Relaxed crystal structures

CsHgCl3 (P3221), relaxed in r2SCAN+rVV10:
{"group": "P3_221", "cell": {"a": 7.587, "c": 9.273}, "sites": [["Cs", "3a", 0.3128, 0, "2/3"], ["Hg", "3b", 0.3325, 0, "1/6"], ["Cl", "3a", 0.8016, 0, "2/3"], ["Cl", "6c", 0.2272, 0.723, 0.9964]]}

CsHgBrCl2 (P3221), relaxed in r2SCAN+rVV10:
{"group": "P3_221", "cell": {"a": 7.744, "c": 9.424}, "sites": [["Cs", "3a", 0.3023, 0, "2/3"], ["Hg", "3b", 0.348, 0, "1/6"], ["Br", "3a", 0.7891, 0, "2/3"], ["Cl", "6c", 0.2594, 0.7442, 0.9895]]}

CsHgCl3 (I4/mmm), relaxed in r2SCAN+rVV10:
{"group": "I4/mmm", "cell": {"a": 7.55, "c": 10.55}, "sites": [["Cs", "4d", 0, 0.5, 0.25], ["Hg", "2a", 0, 0, 0], ["Hg", "2b", 0, 0, 0.5], ["Cl", "4e", 0, 0, 0.2323], ["Cl", "8h", 0.2592, 0.2592, 0]]}

CsHgCl3 (P4/mbm), relaxed in r2SCAN+rVV10:
{"group": "P4/mbm", "cell": {"a": 7.486, "c": 5.372}, "sites": [["Cs", "2b", 0, 0, 0.5], ["Hg", "2d", 0, 0.5, 0], ["Cl", "2c", 0, 0.5, 0.5], ["Cl", "4g", 0.234, 0.734, 0]]}
